Relaxed surfaces of BaCaN4 (C2/m)

Miller indices refer to the conventional cell with roughly a = 7.4 Å, b = 3.8 Å, c = 7.4 Å, beta = 117.4°. A slab's termination, or an adsorbate's site, needn't be the most stable one. Unless it was free, the lattice is the bulk crystal's, which may come from another functional.

A (111) slab (8 Ba, 8 Ca and 32 N atoms), relaxed in r2SCAN:
48
Lattice="8.4015 0 0 -1.1641 8.182 0 0 0 24.2711" pbc="T T F"
N 3.737 0.178 7.928
N 7.937 0.179 7.928
Ba 1.781 2.055 8.004
Ba 5.981 2.055 8.004
N -0.654 7.597 7.979
N 3.547 7.597 7.979
N -0.174 3.883 8.119
N 4.027 3.883 8.119
N 3.043 4.641 8.138
N 7.243 4.641 8.138
Ca 1.193 6.097 8.26
Ca 5.394 6.097 8.26
Ca 3.581 4.104 10.735
Ca 7.782 4.104 10.735
N 1.74 5.577 10.685
N 5.941 5.577 10.685
N 0.744 6.352 10.667
N 4.945 6.352 10.667
Ba 4.196 0.026 10.785
Ba 8.397 0.026 10.785
N 1.252 2.64 10.78
N 5.453 2.64 10.78
N 2.244 1.877 10.851
N 6.445 1.877 10.851
N 3.244 4.259 13.42
N 7.444 4.259 13.42
Ca 1.906 2.033 13.536
Ca 6.107 2.033 13.536
N 0.035 3.497 13.491
N 4.235 3.497 13.491
Ba 1.292 6.11 13.487
Ba 5.493 6.11 13.487
N 3.748 0.559 13.586
N 7.949 0.559 13.586
N -0.621 7.966 13.604
N 3.579 7.966 13.604
Ca 0.094 0.039 16.011
Ca 4.295 0.039 16.011
N 2.445 1.496 16.133
N 6.646 1.496 16.133
N 1.461 2.253 16.152
N 5.662 2.253 16.152
Ba -0.494 4.082 16.267
Ba 3.707 4.082 16.267
N 1.751 5.958 16.343
N 5.952 5.958 16.343
N 0.776 6.722 16.292
N 4.977 6.722 16.292

A (112) slab (10 Ba, 10 Ca and 40 N atoms), relaxed in r2SCAN with the first 20 atoms held:
60
Lattice="8.4015 0 0 0.5857 10.5859 0 0 0 25.7404" pbc="T T F"
Ca 1.869 1.272 11.065
Ca 6.07 1.272 11.065
N 4.207 2.72 11.361
N 8.408 2.72 11.361
N 3.224 3.479 11.51
N 7.424 3.479 11.51
Ba 1.287 5.224 12.121
Ba 5.488 5.224 12.121
N 3.551 6.97 12.731
N 7.752 6.97 12.731
N 2.567 7.729 12.88
N 6.768 7.729 12.88
Ca 0.705 9.177 13.176
Ca 4.906 9.177 13.176
N 2.457 0.04 13.471
N 6.658 0.04 13.471
N 1.474 0.799 13.62
N 5.675 0.799 13.62
Ba 3.738 2.544 14.231
Ba 7.939 2.544 14.231
Ba 0.051 0.297 7.892
Ba 4.252 0.297 7.892
N 2.316 1.862 8.499
N 6.517 1.862 8.499
N 1.311 2.577 8.684
N 5.512 2.577 8.684
Ca 3.64 3.928 9.137
Ca 7.841 3.928 9.137
N 1.771 5.391 9.288
N 5.971 5.391 9.287
N 0.784 6.116 9.445
N 4.984 6.116 9.445
Ba 3.017 7.869 9.992
Ba 7.218 7.869 9.992
N 1.085 9.666 10.474
N 5.286 9.666 10.474
N 4.301 10.422 10.648
N 8.502 10.422 10.648
N 1.821 4.295 14.827
N 6.021 4.295 14.827
N 0.853 5.076 15.035
N 5.054 5.076 15.035
Ca 3.213 6.559 15.274
Ca 7.413 6.559 15.274
N 1.301 8.004 15.514
N 5.501 8.004 15.514
N 4.522 8.736 15.705
N 8.723 8.736 15.705
Ba 2.545 10.416 16.347
Ba 6.746 10.416 16.347
N 4.18 1.605 16.914
N 8.381 1.605 16.914
N 3.205 2.364 17.069
N 7.406 2.363 17.069
Ca 1.288 3.757 17.149
Ca 5.489 3.757 17.149
N 3.614 5.198 17.616
N 7.814 5.198 17.616
N 2.671 5.872 17.752
N 6.872 5.872 17.752
